Relaxed point defects in InN (F-43m)

Each is one defect in a periodic cell, named by the atoms that it adds and removes. Nearby atoms may have rearranged, and its site needn't be the most stable one. Unless it was free, the lattice is the bulk crystal's, which may come from another functional.

One N vacancy (In27N26, charge +1), relaxed in r2SCAN+rVV10:
53
Lattice="-7.4774 0 7.4774 0 7.4774 7.4774 -7.4774 7.4774 0" pbc="T T T"
In -0.009 2.5 2.493
In -2.491 4.984 2.494
N -3.739 3.733 3.731
N -6.233 6.238 3.724
N -8.713 8.715 3.724
In -2.493 2.499 4.976
In -4.972 4.982 4.976
In -0.01 4.986 4.977
In -7.473 7.475 4.989
In -4.986 9.969 4.989
N -6.227 3.727 6.237
N -8.724 6.227 6.225
N -3.738 6.233 6.226
N -11.225 8.721 6.237
N -6.23 8.722 6.225
N -8.721 11.211 6.226
In -7.475 4.991 7.472
In -2.49 4.984 7.456
In -14.948 7.482 7.479
In -9.961 7.474 7.474
In -4.985 7.479 7.471
In -12.464 9.964 7.476
In -7.473 9.966 7.471
In -2.498 9.97 7.473
In -4.984 12.452 7.472
N -8.713 3.73 8.717
N -11.223 6.237 8.716
N -6.23 6.232 8.716
N -8.721 8.722 8.716
N -3.738 8.722 8.716
N -11.222 11.207 8.721
N -6.229 11.212 8.717
N -8.714 13.715 8.722
In -4.986 4.997 9.961
In -12.452 7.468 9.969
In -7.472 7.48 9.959
In -2.506 7.477 9.96
In -9.953 9.967 9.96
In -4.986 9.964 9.959
In -7.473 12.446 9.961
N -8.72 6.234 11.209
N -11.224 8.729 11.201
N -6.229 8.722 11.21
N -13.704 11.206 11.201
N -8.722 11.215 11.214
N -11.215 13.706 11.214
In -4.987 7.476 12.447
In -7.472 9.967 12.447
In -9.967 7.468 12.454
In -9.969 12.461 12.455
N -8.711 8.723 13.715
N -11.213 11.216 13.702
N -13.709 13.717 13.715

One N vacancy (In27N26, charge -1), relaxed in r2SCAN+rVV10:
53
Lattice="-7.4774 0 7.4774 0 7.4774 7.4774 -7.4774 7.4774 0" pbc="T T T"
In -2.494 0.019 2.494
In -4.981 2.495 2.49
In -7.462 4.974 2.496
N -3.737 3.738 3.744
N -6.214 6.244 3.722
N -8.694 8.753 3.712
In -2.487 2.502 4.979
In -4.975 4.988 4.979
In -0.007 4.98 4.979
In -7.467 7.486 4.968
In -2.495 7.465 4.979
In -4.992 9.958 4.968
N -6.23 3.735 6.239
N -8.717 6.24 6.206
N -3.739 6.232 6.242
N -6.23 8.722 6.234
N -8.72 11.213 6.242
N -11.229 8.736 6.25
In -7.488 4.992 7.47
In -2.49 4.985 7.469
In -14.908 7.493 7.524
In -9.963 7.467 7.47
In -4.989 7.481 7.479
In -12.501 9.955 7.52
In -7.471 9.964 7.478
N -8.737 3.752 8.702
N -11.199 6.213 8.701
N -6.233 6.232 8.722
N -8.72 8.718 8.721
N -3.74 8.726 8.722
N -11.219 11.211 8.735
N -6.227 11.212 8.722
N -8.716 13.712 8.736
In -7.449 2.492 9.867
In -12.487 7.474 9.866
In -9.968 4.984 9.965
In -4.998 4.993 9.974
In -7.479 7.472 9.967
In -9.966 9.948 9.971
N -8.723 6.229 11.221
N -11.243 8.691 11.188
N -6.23 8.722 11.212
N -13.722 11.2 11.199
N -8.724 11.207 11.213
N -11.212 13.714 11.214
In -4.985 7.479 12.458
In -7.475 9.965 12.459
In -9.968 12.46 12.456
N -8.706 8.707 13.729
N -11.219 11.203 13.683
N -13.707 13.71 13.717
In -9.972 9.976 14.948
In -12.449 12.45 14.946

One In vacancy (In26N27, charge -3), relaxed in r2SCAN+rVV10:
53
Lattice="-7.4774 0 7.4774 0 7.4774 7.4774 -7.4774 7.4774 0" pbc="T T T"
N -3.742 3.737 3.736
N -6.229 6.225 3.739
N -8.732 8.726 3.739
In -2.493 2.488 4.98
In -4.992 4.986 4.98
In -7.48 7.476 4.968
N -6.225 3.742 6.225
N -8.727 6.229 6.233
N -3.749 6.22 6.224
N -11.213 8.731 6.224
N -6.234 8.723 6.232
N -8.736 11.209 6.224
In -7.479 4.968 7.476
In -9.988 7.478 7.477
In -4.972 7.475 7.476
In -12.506 9.927 7.501
In -7.482 9.985 7.476
In -9.935 12.501 7.499
N -8.731 3.738 8.73
N -11.218 6.225 8.731
N -6.232 6.227 8.728
N -8.729 8.726 8.729
N -3.742 8.726 8.73
N -11.22 11.215 8.704
N -6.229 11.214 8.73
N -13.672 8.761 8.755
N -8.768 13.666 8.753
In -12.507 7.508 9.924
In -14.928 9.925 9.923
In -7.51 12.505 9.923
In -9.93 14.921 9.923
In -9.971 4.985 9.961
In -7.481 7.476 9.984
In -9.989 9.986 9.988
In -4.99 9.965 9.961
In -12.45 12.444 9.988
N -8.736 6.221 11.21
N -11.218 8.701 11.222
N -6.225 8.731 11.211
N -13.735 11.216 11.222
N -8.703 11.213 11.222
N -11.22 13.729 11.222
In -12.449 9.986 12.447
In -9.988 12.444 12.447
In -9.93 7.501 12.503
In -7.506 9.923 12.505
In -14.934 12.507 12.504
In -12.509 14.927 12.503
N -8.751 8.745 13.675
N -11.218 11.215 13.735
N -13.686 13.681 13.674
In -9.925 9.92 14.922
In -12.512 12.509 14.923

One In vacancy (In26N27, charge -2, atomic moments summing to 0.7 μB), relaxed in r2SCAN+rVV10:
53
Lattice="-7.4774 0 7.4774 0 7.4774 7.4774 -7.4774 7.4774 0" pbc="T T T"
N -3.742 3.737 3.733
N -6.23 6.225 3.737
N -8.731 8.726 3.737
In -2.496 2.491 4.978
In -4.988 4.983 4.978
In -7.48 7.476 4.97
N -6.232 3.743 6.216
N -8.728 6.229 6.224
N -3.747 6.228 6.215
N -11.214 8.725 6.216
N -6.233 8.724 6.224
N -8.73 11.209 6.216
In -5.016 2.464 7.453
In -7.481 4.973 7.47
In -2.469 5.011 7.454
In -9.984 7.475 7.47
In -4.977 7.477 7.47
In -7.479 9.98 7.47
N -8.734 3.742 8.722
N -11.213 6.221 8.723
N -6.232 6.228 8.719
N -8.729 8.725 8.719
N -3.747 8.731 8.723
N -11.22 11.214 8.698
N -6.226 11.209 8.722
N -13.606 8.827 8.831
N -8.832 13.602 8.829
In -7.485 2.489 9.952
In -9.97 4.986 9.961
In -12.469 7.47 9.951
In -7.481 7.477 9.976
In -2.492 7.48 9.951
In -9.981 9.977 9.979
In -4.991 9.965 9.961
In -12.458 12.453 9.979
In -7.477 12.463 9.951
N -8.734 6.223 11.207
N -11.215 8.706 11.216
N -6.227 8.729 11.208
N -13.728 11.22 11.218
N -8.71 11.208 11.218
N -11.224 13.723 11.218
In -12.449 9.986 12.448
In -9.989 12.444 12.448
In -9.917 7.507 12.501
In -7.511 9.911 12.502
In -14.929 12.517 12.501
In -12.521 14.923 12.502
N -8.737 8.731 13.7
N -11.218 11.214 13.726
N -13.699 13.694 13.697
In -9.93 9.925 14.917
In -12.507 12.503 14.917

One interstitial N atom (In27N28, charge +1, atomic moments summing to 1.5 μB), loosely relaxed in r2SCAN+rVV10:
55
Lattice="-7.4774 0 7.4774 0 7.4774 7.4774 -7.4774 7.4774 0" pbc="T T T"
In -2.49 4.984 2.506
In -0.201 2.658 2.659
In -4.778 7.311 2.653
N -3.748 3.744 3.746
N -6.243 6.234 3.737
N -8.765 8.706 3.779
In -2.494 2.503 4.986
In -5.002 4.987 4.984
In -7.478 7.485 4.99
In -2.491 7.468 4.985
In -4.982 9.964 4.992
N -6.244 3.74 6.231
N -8.713 6.223 6.222
N -3.748 6.228 6.227
N -11.175 8.699 6.196
N -6.23 8.724 6.232
N -8.714 11.221 6.228
In -4.786 2.653 7.311
In -0.207 7.315 7.318
In -7.476 4.997 7.479
In -2.496 4.982 7.467
In -9.953 7.469 7.467
In -4.984 7.482 7.48
In -7.477 9.966 7.48
In -4.985 12.453 7.48
N -8.759 3.778 8.702
N -11.172 6.188 8.701
N -6.229 6.232 8.725
N -13.067 8.718 8.715
N -8.729 8.722 8.724
N -3.733 8.727 8.724
N -11.179 11.247 8.742
N -6.232 11.217 8.725
N -8.77 13.671 8.744
N -14.355 8.69 8.762
In -4.98 4.993 9.962
In -7.474 7.482 9.964
In -2.509 7.473 9.976
In -9.954 9.975 9.973
In -4.987 9.968 9.965
In -7.481 12.456 9.962
N -8.712 6.228 11.223
N -6.231 8.724 11.217
N -13.694 11.217 11.218
N -8.715 11.222 11.221
N -11.226 13.703 11.224
N -11.176 8.743 11.253
In -7.479 9.967 12.45
In -4.984 7.482 12.453
In -14.937 12.463 12.464
In -9.969 12.463 12.457
N -8.762 8.749 13.675
N -11.225 11.225 13.701
N -13.698 13.711 13.714
In -9.985 9.98 14.947

One interstitial N atom (In27N28, charge +3), relaxed in r2SCAN+rVV10:
55
Lattice="-7.4774 0 7.4774 0 7.4774 7.4774 -7.4774 7.4774 0" pbc="T T T"
In -2.192 2.186 0.244
In -5.282 5.286 0.251
N -3.736 3.735 3.69
N -6.226 6.227 3.704
N -8.721 8.722 3.701
In -9.701 5.256 4.661
In -5.266 9.696 4.661
In -2.498 2.499 4.944
In -4.971 4.971 4.946
In -7.477 7.473 4.951
N -6.23 3.733 6.183
N -8.72 6.236 6.213
N -3.734 6.225 6.188
N -11.22 8.727 6.184
N -6.241 8.714 6.216
N -8.724 11.219 6.185
In -4.98 2.498 7.426
In -7.445 4.979 7.422
In -2.496 4.974 7.429
In -4.983 7.438 7.425
In -9.975 7.513 7.425
In -7.512 9.973 7.427
N -8.708 3.762 8.693
N -6.242 6.235 8.675
N -11.188 6.252 8.701
N -13.711 8.72 8.681
N -8.725 8.723 8.678
N -3.762 8.696 8.698
N -11.22 11.217 8.681
N -6.245 11.186 8.697
N -8.714 13.704 8.68
In -7.475 2.491 9.93
In -4.991 4.989 9.885
In -12.465 7.482 9.933
In -7.482 7.48 9.915
In -2.482 7.469 9.93
In -9.974 9.971 9.889
In -7.475 12.46 9.934
In -9.97 4.981 9.951
In -4.979 9.968 9.951
N -8.721 6.234 11.162
N -11.186 8.709 11.164
N -6.235 8.718 11.159
N -13.726 11.25 11.158
N -8.709 11.183 11.16
N -11.248 13.726 11.155
In -7.512 4.989 12.416
In -9.97 7.438 12.416
In -4.986 7.514 12.413
In -7.442 9.965 12.412
N -11.218 11.215 13.157
N -8.707 8.704 13.629
N -13.716 13.72 13.629
N -11.22 11.205 14.299
In -7.474 7.474 14.895

One interstitial N atom (In27N28, charge -1), loosely relaxed in r2SCAN+rVV10:
55
Lattice="-7.4774 0 7.4774 0 7.4774 7.4774 -7.4774 7.4774 0" pbc="T T T"
In -0.062 2.406 2.392
In -4.946 2.498 2.504
In -7.453 5.004 2.507
In -9.934 7.491 2.488
N -3.688 3.744 3.744
N -6.2 6.257 3.748
N -8.738 8.68 3.736
N -6.725 10.683 4.068
In -7.456 2.493 4.969
In -4.944 4.998 4.972
In -7.433 7.539 4.99
In -9.885 9.985 4.984
In -4.928 9.95 5.065
In -7.467 12.501 5.058
N -6.199 3.744 6.204
N -8.699 6.25 6.204
N -3.704 6.241 6.234
N -11.175 8.721 6.202
N -6.189 8.696 6.32
N -8.722 11.231 6.306
In -4.941 2.491 7.43
In -7.452 5.002 7.429
In -9.93 2.499 7.49
In -12.427 5.001 7.491
In -14.932 7.497 7.491
In -9.938 7.485 7.469
In -4.938 7.478 7.495
In -7.447 9.98 7.492
In -9.941 12.478 7.488
N -8.69 3.772 8.688
N -6.221 6.242 8.686
N -11.174 6.251 8.75
N -13.652 8.731 8.688
N -8.703 8.726 8.745
N -3.702 8.734 8.733
N -11.182 11.204 8.684
N -8.693 13.722 8.731
N -6.199 11.23 8.751
In -4.85 5.096 9.867
In -9.914 4.99 9.974
In -12.434 7.507 9.975
In -7.442 7.468 9.967
In -9.962 9.985 9.972
N -8.684 6.239 11.234
N -11.19 8.737 11.237
N -6.199 8.717 11.218
N -8.71 11.229 11.221
N -11.127 13.777 11.211
N -13.132 11.777 11.549
In -9.938 7.486 12.459
In -9.99 12.466 12.461
In -12.44 14.914 12.458
N -8.695 8.732 13.712
N -11.151 11.223 13.787
N -13.684 13.757 13.789

One interstitial N atom (In27N28, charge -3), relaxed in r2SCAN+rVV10:
55
Lattice="-7.4774 0 7.4774 0 7.4774 7.4774 -7.4774 7.4774 0" pbc="T T T"
In -2.484 2.481 0.034
In -4.996 4.992 0.035
In -2.482 0.017 2.489
In -0.025 2.48 2.49
In -7.453 4.993 2.492
In -4.995 7.456 2.49
N -3.738 3.737 3.742
N -6.235 6.236 3.753
N -8.72 8.714 3.752
In -4.992 0.012 4.988
In -7.46 2.485 4.986
In -4.99 4.991 4.994
In -0.016 4.99 4.985
In -7.478 7.475 4.998
In -2.484 7.463 4.987
In -9.963 9.96 4.993
N -6.24 3.74 6.233
N -8.738 6.213 6.227
N -3.741 6.241 6.233
N -11.212 8.71 6.233
N -6.217 8.737 6.227
N -8.713 11.21 6.232
In -4.993 2.481 7.446
In -2.481 4.994 7.444
In -7.474 4.986 7.48
In -9.965 7.477 7.48
In -4.99 7.473 7.479
In -7.48 9.965 7.48
N -11.214 11.215 8.507
N -8.718 3.744 8.728
N -11.211 6.238 8.728
N -6.21 6.208 8.748
N -13.718 8.714 8.717
N -8.744 8.743 8.748
N -3.744 8.713 8.728
N -6.237 11.207 8.73
N -8.712 13.715 8.717
In -9.961 4.994 9.968
In -7.477 7.476 9.96
In -10.037 10.037 10.01
In -4.993 9.957 9.968
In -12.395 12.393 10.009
N -8.715 6.239 11.215
N -11.215 8.528 11.21
N -6.239 8.712 11.216
N -13.905 11.216 11.207
N -11.218 11.214 11.233
N -8.53 11.213 11.209
N -11.217 13.901 11.21
In -12.406 10.027 12.417
In -10.029 12.4 12.418
N -8.717 8.719 13.721
N -13.715 13.711 13.72
N -11.218 11.213 13.942
In -7.477 7.477 14.952

One interstitial N atom (In27N28, charge +2, atomic moments summing to 0.7 μB), loosely relaxed in r2SCAN+rVV10:
55
Lattice="-7.4774 0 7.4774 0 7.4774 7.4774 -7.4774 7.4774 0" pbc="T T T"
In -2.272 2.307 0.177
In -5.208 5.167 0.179
N -3.738 3.736 3.699
N -6.231 6.232 3.711
N -8.722 8.719 3.71
In -9.723 5.192 4.684
In -5.234 9.76 4.684
In -2.498 2.496 4.95
In -4.977 4.977 4.951
In -7.477 7.475 4.961
N -6.226 3.732 6.193
N -8.719 6.224 6.21
N -3.736 6.231 6.194
N -11.216 8.721 6.193
N -6.236 8.726 6.21
N -8.727 11.218 6.193
In -4.977 2.494 7.437
In -7.447 4.98 7.438
In -2.498 4.98 7.437
In -9.978 7.486 7.433
In -4.977 7.465 7.433
In -7.507 9.97 7.439
N -8.69 3.775 8.72
N -11.197 6.238 8.703
N -6.23 6.243 8.677
N -13.711 8.717 8.68
N -8.726 8.708 8.678
N -3.757 8.712 8.703
N -11.215 11.214 8.693
N -6.265 11.176 8.722
N -8.719 13.711 8.68
In -7.486 2.48 9.921
In -4.99 4.99 9.904
In -12.47 7.467 9.923
In -7.477 7.476 9.925
In -2.483 7.484 9.921
In -9.964 9.962 9.906
In -7.468 12.471 9.924
In -9.967 4.987 9.956
In -4.987 9.963 9.956
N -8.675 11.176 11.139
N -13.758 11.253 11.137
N -8.728 6.248 11.178
N -11.201 8.702 11.155
N -6.226 8.703 11.179
N -11.231 13.728 11.153
In -7.511 4.991 12.418
In -9.977 7.465 12.427
In -4.977 7.486 12.427
In -7.444 9.961 12.419
N -11.221 11.221 13.022
N -8.715 8.721 13.647
N -13.718 13.707 13.646
N -11.221 11.211 14.253
In -7.477 7.476 14.897

One interstitial N atom (In27N28, charge -2, atomic moments summing to 0.8 μB), relaxed in r2SCAN+rVV10:
55
Lattice="-7.4774 0 7.4774 0 7.4774 7.4774 -7.4774 7.4774 0" pbc="T T T"
In -2.478 2.474 0.058
In -5 5 0.059
In -7.467 5.003 2.495
In -9.953 7.477 2.494
In -5.002 7.474 2.494
In -7.488 9.949 2.494
N -3.739 3.737 3.744
N -6.234 6.239 3.75
N -8.72 8.712 3.749
In -4.992 4.992 4.988
In -7.478 7.476 5.002
In -9.962 9.959 4.988
N -6.25 3.744 6.217
N -8.733 6.218 6.241
N -3.744 6.253 6.217
N -11.209 8.699 6.216
N -6.221 8.733 6.241
N -8.703 11.207 6.217
In -5 2.474 7.417
In -2.477 4.999 7.417
In -7.473 4.981 7.483
In -9.969 7.48 7.483
In -4.985 7.471 7.482
In -7.482 9.969 7.483
N -11.215 11.214 8.486
N -8.708 3.744 8.745
N -11.21 6.248 8.746
N -6.217 6.214 8.742
N -13.716 8.717 8.706
N -8.737 8.737 8.742
N -3.745 8.703 8.746
N -6.246 11.207 8.745
N -8.715 13.712 8.706
In -9.963 4.991 9.974
In -7.477 7.475 9.963
In -10.024 10.03 9.963
In -4.992 9.959 9.974
In -12.407 12.399 9.962
N -8.718 6.239 11.222
N -11.237 8.6 11.216
N -6.237 8.712 11.222
N -13.84 11.192 11.215
N -11.216 11.215 11.211
N -8.592 11.236 11.216
N -11.195 13.829 11.216
In -7.476 4.984 12.454
In -9.97 7.483 12.454
In -12.413 10.024 12.48
In -7.479 9.967 12.455
In -10.019 12.405 12.481
In -12.462 14.946 12.455
N -8.725 8.725 13.719
N -13.707 13.703 13.719
N -11.216 11.215 13.942
In -7.477 7.476 14.942

One interstitial In atom (In28N27, charge +3), loosely relaxed in r2SCAN+rVV10:
55
Lattice="-7.4774 0 7.4774 0 7.4774 7.4774 -7.4774 7.4774 0" pbc="T T T"
In -0.022 0.02 0.026
In -2.475 2.471 0.026
In -4.987 4.987 0.295
In -2.473 0.018 2.477
In -4.974 2.497 2.497
In -0.023 2.47 2.478
In -7.476 4.993 2.498
In -2.495 4.975 2.497
In -4.998 7.473 2.498
N -3.738 3.739 3.744
N -6.233 6.229 3.744
N -8.726 8.722 3.749
In -4.984 0.292 4.979
In -7.475 2.494 5
In -2.494 2.495 4.979
In -9.678 4.98 4.983
In -4.986 4.984 4.988
In -0.296 4.99 4.984
In -7.478 7.473 4.978
In -2.497 7.475 5
In -4.986 9.674 4.982
N -6.233 3.739 6.236
N -3.739 6.229 6.236
N -8.689 6.268 6.275
N -6.27 8.684 6.275
N -11.18 8.761 6.274
N -8.76 11.178 6.275
In -4.998 2.493 7.477
In -7.478 4.973 7.477
In -2.496 4.993 7.478
In -9.96 7.489 7.49
In -4.975 7.474 7.477
In -7.489 9.958 7.489
N -8.724 3.741 8.731
N -6.276 6.275 8.686
N -13.706 8.724 8.732
N -8.725 8.724 8.719
N -3.744 8.72 8.732
N -11.176 11.172 8.688
N -8.726 13.703 8.731
N -11.177 6.271 8.767
N -6.27 11.176 8.767
In -4.989 4.983 9.677
In -7.494 7.495 9.953
In -9.956 9.952 9.953
N -8.766 6.279 11.176
N -11.173 8.681 11.177
N -6.277 8.765 11.177
N -13.69 11.236 11.238
N -8.684 11.168 11.177
N -11.239 13.687 11.24
In -12.465 12.459 12.471
N -8.725 8.723 13.712
N -11.232 11.23 13.697
N -13.694 13.693 13.697

N in place of one In atom (In26N28, charge +2), loosely relaxed in r2SCAN+rVV10:
54
Lattice="-7.4774 0 7.4774 0 7.4774 7.4774 -7.4774 7.4774 0" pbc="T T T"
In -2.441 2.455 0.077
In -5.022 5.03 0.073
In -5.022 7.399 2.438
In -4.949 2.526 2.454
In -0.079 2.473 2.459
N -3.713 3.765 3.717
N -6.253 6.228 3.717
N -8.727 8.704 3.721
In -4.95 5.027 4.949
In -4.957 0.09 4.96
In -7.385 2.52 4.955
In -2.453 2.531 4.954
In -0.08 5.045 5.036
In -2.447 7.397 5.022
In -7.476 7.479 4.98
In -5.013 9.942 5.01
N -6.21 3.777 6.209
N -8.724 6.23 6.212
N -11.179 8.747 6.212
N -3.719 6.225 6.26
N -6.249 8.707 6.253
N -8.733 11.24 6.263
N -7.116 0.357 7.112
In -4.97 2.512 7.387
In -7.453 5.028 7.453
In -9.928 7.5 7.452
In -4.983 7.479 7.482
In -7.479 9.973 7.482
In -9.994 12.443 7.561
N -13.986 8.434 8.204
N -8.694 3.768 8.693
N -6.216 6.23 8.73
N -11.19 6.258 8.689
N -8.728 8.739 8.729
N -3.715 8.701 8.734
N -6.252 11.236 8.733
N -11.314 11.122 8.77
N -8.829 13.602 8.832
In -9.95 5.009 9.948
In -7.453 7.504 9.933
In -9.995 9.926 9.992
In -12.506 12.442 9.995
In -7.547 12.445 9.984
In -9.985 14.884 9.987
N -8.694 6.263 11.194
N -11.244 8.66 11.242
N -6.206 8.745 11.187
N -8.77 11.129 11.301
N -13.771 11.202 11.255
N -11.301 13.663 11.304
In -9.99 12.44 12.5
N -11.237 11.189 13.766
N -8.209 8.424 13.99
N -13.998 14.212 13.988

N in place of one In atom (In26N28, charge -2), loosely relaxed in r2SCAN+rVV10:
54
Lattice="-7.4774 0 7.4774 0 7.4774 7.4774 -7.4774 7.4774 0" pbc="T T T"
In -2.38 2.405 0.035
In -5.082 5.111 0.038
In -4.95 2.534 2.438
N -3.696 3.777 3.684
N -6.254 6.228 3.709
N -8.723 8.7 3.708
In -2.438 2.528 4.913
In -4.944 5.038 4.911
In -5.022 0.052 5.019
In -7.418 2.459 5.021
In -9.993 4.965 5.031
In -7.48 7.472 4.969
In -4.987 9.969 5.028
In -0.032 5.077 5.064
In -2.398 7.449 5.077
N -6.186 3.81 6.169
N -3.722 6.214 6.247
N -11.146 8.763 6.169
N -8.737 11.231 6.246
N -8.721 6.233 6.251
N -6.249 8.705 6.256
N -7.258 0.224 7.198
In -4.993 2.482 7.362
In -7.442 4.984 7.463
In -9.97 7.511 7.464
In -4.972 7.468 7.476
In -7.485 9.982 7.477
In -10.001 12.428 7.544
N -13.96 8.476 8.058
N -8.648 3.705 8.731
N -6.217 6.228 8.738
N -11.248 6.307 8.734
N -8.727 8.738 8.738
N -3.714 8.705 8.722
N -6.255 11.246 8.721
N -11.31 11.119 8.755
N -8.872 13.563 8.859
In -9.939 5.016 9.907
In -12.614 7.581 9.902
In -14.854 9.817 9.898
In -7.453 7.502 9.968
In -9.996 9.94 10.017
In -12.488 12.437 10.014
In -7.549 12.44 9.998
In -9.993 14.888 9.995
N -8.712 6.246 11.2
N -6.186 8.77 11.166
N -11.196 8.684 11.308
N -8.745 11.141 11.315
N -13.747 11.235 11.301
N -11.286 13.69 11.308
N -11.229 11.217 13.816
N -8.281 8.421 13.941
N -14.017 14.145 13.943

N in place of one In atom (In26N28, charge -4), loosely relaxed in r2SCAN+rVV10:
54
Lattice="-7.4774 0 7.4774 0 7.4774 7.4774 -7.4774 7.4774 0" pbc="T T T"
N -7.096 7.919 0.955
In -4.942 2.537 2.484
In -7.386 5.025 2.56
In -9.935 7.566 2.574
N -3.707 3.771 3.755
N -6.155 6.293 3.77
N -8.669 8.798 3.788
In -4.981 0.031 5.008
In -7.438 2.491 5.006
In -9.957 4.987 5
In -4.947 5.005 5.016
In -7.437 7.511 5.008
In -9.953 10.014 5.023
N -3.697 6.267 6.244
N -8.681 11.257 6.245
N -6.167 3.731 6.259
N -8.695 6.249 6.25
N -11.214 8.78 6.258
N -6.19 8.759 6.271
In -9.911 2.487 7.441
In -12.47 5.052 7.435
In -7.445 4.965 7.485
In -2.469 5.005 7.466
In -9.977 7.502 7.484
In -4.939 7.5 7.5
In -7.45 10.012 7.498
In -12.597 9.827 7.669
N -7.909 14.547 7.93
N -8.695 3.722 8.732
N -6.202 6.248 8.729
N -11.232 6.264 8.729
N -8.7 8.748 8.73
N -3.689 8.746 8.744
N -11.154 11.271 8.721
N -6.205 11.265 8.738
N -8.692 13.755 8.759
In -12.563 7.626 9.805
In -14.827 9.872 9.827
In -9.963 4.997 9.929
In -7.457 7.492 9.975
In -9.961 9.995 9.987
In -12.433 12.462 9.982
N -8.718 6.23 11.183
N -11.233 8.723 11.182
N -6.189 8.758 11.181
N -13.701 11.195 11.187
N -8.68 11.271 11.198
N -11.164 13.739 11.206
In -7.436 5.015 12.434
In -9.941 7.509 12.429
In -12.421 10 12.452
N -8.868 8.901 13.494
N -13.563 13.601 13.527
N -11.201 11.237 13.732

N in place of one In atom (In26N28, charge +3, atomic moments summing to 0.6 μB), loosely relaxed in r2SCAN+rVV10:
54
Lattice="-7.4774 0 7.4774 0 7.4774 7.4774 -7.4774 7.4774 0" pbc="T T T"
In -2.446 2.479 0.072
In -5.003 5.031 0.073
In -0.074 2.483 2.441
In -5.001 7.402 2.437
In -4.946 2.531 2.458
In -2.573 0.007 2.574
In -7.472 4.9 2.576
N -3.705 3.773 3.711
N -6.242 6.24 3.714
N -8.714 8.714 3.716
In -2.451 2.535 4.948
In -4.943 5.029 4.947
In -4.966 0.096 4.97
In -7.378 2.515 4.968
In -9.989 4.966 5.031
In -0.077 5.036 4.999
In -2.444 7.401 4.997
In -7.471 7.483 4.982
In -5.009 9.944 5.004
N -6.204 3.781 6.21
N -8.72 6.235 6.203
N -11.177 8.749 6.21
N -6.243 8.712 6.244
N -8.713 11.243 6.25
N -3.711 6.244 6.25
N -7.125 0.354 7.127
In -4.965 2.513 7.383
In -7.449 5.04 7.447
In -9.917 7.505 7.446
In -4.986 7.486 7.473
In -7.471 9.968 7.473
In -10.047 12.385 7.479
N -13.996 8.433 8.226
N -8.689 3.778 8.683
N -6.207 6.237 8.722
N -11.18 6.266 8.681
N -8.721 8.748 8.722
N -3.716 8.711 8.72
N -6.245 11.236 8.721
N -11.3 11.133 8.768
N -8.993 13.438 9.005
In -9.941 5.016 9.937
In -7.447 7.51 9.919
In -5.035 4.968 9.988
In -9.989 9.919 9.989
N -8.685 6.271 11.18
N -11.24 8.667 11.237
N -6.207 8.746 11.188
N -13.763 11.196 11.24
N -8.768 11.13 11.304
N -11.3 13.666 11.302
N -11.24 11.194 13.759
N -8.223 8.421 14.002
N -14.01 14.204 14.004

N in place of one In atom (In26N28, charge +1, atomic moments summing to 0.7 μB), loosely relaxed in r2SCAN+rVV10:
54
Lattice="-7.4774 0 7.4774 0 7.4774 7.4774 -7.4774 7.4774 0" pbc="T T T"
In -2.439 2.446 0.057
In -5.034 5.033 0.05
In -0.04 2.441 2.441
In -5.041 7.435 2.433
In -4.957 2.523 2.45
N -3.723 3.756 3.719
N -6.253 6.228 3.718
N -8.728 8.703 3.72
In -4.955 5.024 4.949
In -4.953 0.093 4.959
In -7.404 2.517 4.963
In -2.45 2.529 4.951
In -0.051 5.039 5.041
In -2.441 7.419 5.028
In -7.478 7.476 4.979
In -5.007 9.944 5.01
N -6.212 3.769 6.216
N -8.726 6.229 6.223
N -11.179 8.75 6.219
N -3.721 6.225 6.255
N -6.251 8.705 6.253
N -8.732 11.236 6.26
N -7.115 0.364 7.105
In -4.969 2.51 7.407
In -7.461 5.014 7.464
In -9.941 7.492 7.465
In -4.984 7.475 7.479
In -7.482 9.971 7.48
In -9.986 12.45 7.551
N -13.993 8.439 8.206
N -8.698 3.749 8.704
N -6.22 6.228 8.733
N -11.208 6.251 8.7
N -8.728 8.733 8.734
N -3.719 8.701 8.73
N -6.255 11.235 8.731
N -11.296 11.138 8.768
N -8.812 13.621 8.811
In -9.956 4.998 9.949
In -7.464 7.491 9.947
In -9.994 9.93 9.996
In -12.503 12.439 9.998
In -7.545 12.453 9.977
In -9.978 14.887 9.978
N -8.703 6.244 11.206
N -11.237 8.668 11.248
N -6.214 8.746 11.191
N -8.763 11.145 11.293
N -13.761 11.198 11.254
N -11.291 13.672 11.298
In -9.991 12.44 12.502
N -11.235 11.191 13.764
N -8.219 8.423 14.003
N -13.985 14.236 13.978

N in place of one In atom (In26N28, charge -1, atomic moments summing to 0.8 μB), loosely relaxed in r2SCAN+rVV10:
54
Lattice="-7.4774 0 7.4774 0 7.4774 7.4774 -7.4774 7.4774 0" pbc="T T T"
In -2.409 2.409 0.026
In -5.069 5.068 0.024
In -4.953 2.529 2.439
In -5.087 7.494 2.408
In -7.46 9.87 2.409
N -3.713 3.764 3.704
N -6.251 6.229 3.716
N -8.724 8.705 3.717
In -2.445 2.53 4.938
In -4.95 5.03 4.938
In -4.989 0.079 4.992
In -7.408 2.485 4.996
In -7.48 7.474 4.973
In -5 9.952 5.013
In -0.024 5.062 5.064
In -2.415 7.451 5.064
N -6.193 3.786 6.201
N -8.725 6.229 6.234
N -11.165 8.764 6.202
N -3.723 6.223 6.253
N -6.252 8.704 6.255
N -8.731 11.234 6.254
N -7.201 0.277 7.164
In -4.998 2.478 7.418
In -7.456 4.995 7.463
In -9.96 7.497 7.463
In -4.981 7.469 7.479
In -7.487 9.974 7.48
In -9.987 12.446 7.548
N -13.973 8.462 8.207
N -8.691 3.727 8.707
N -6.224 6.225 8.738
N -11.228 6.26 8.706
N -8.731 8.73 8.738
N -3.719 8.701 8.726
N -6.257 11.239 8.725
N -11.289 11.142 8.762
N -8.803 13.633 8.798
In -9.95 5.004 9.93
In -7.464 7.491 9.962
In -9.996 9.935 10.007
In -12.496 12.436 10.007
In -7.547 12.455 9.98
In -9.979 14.889 9.979
N -8.711 6.241 11.215
N -6.2 8.759 11.172
N -11.227 8.67 11.265
N -8.747 11.147 11.298
N -13.759 11.205 11.267
N -11.285 13.687 11.299
In -9.994 12.438 12.503
N -11.234 11.198 13.779
N -8.238 8.444 13.971
N -13.984 14.21 13.963
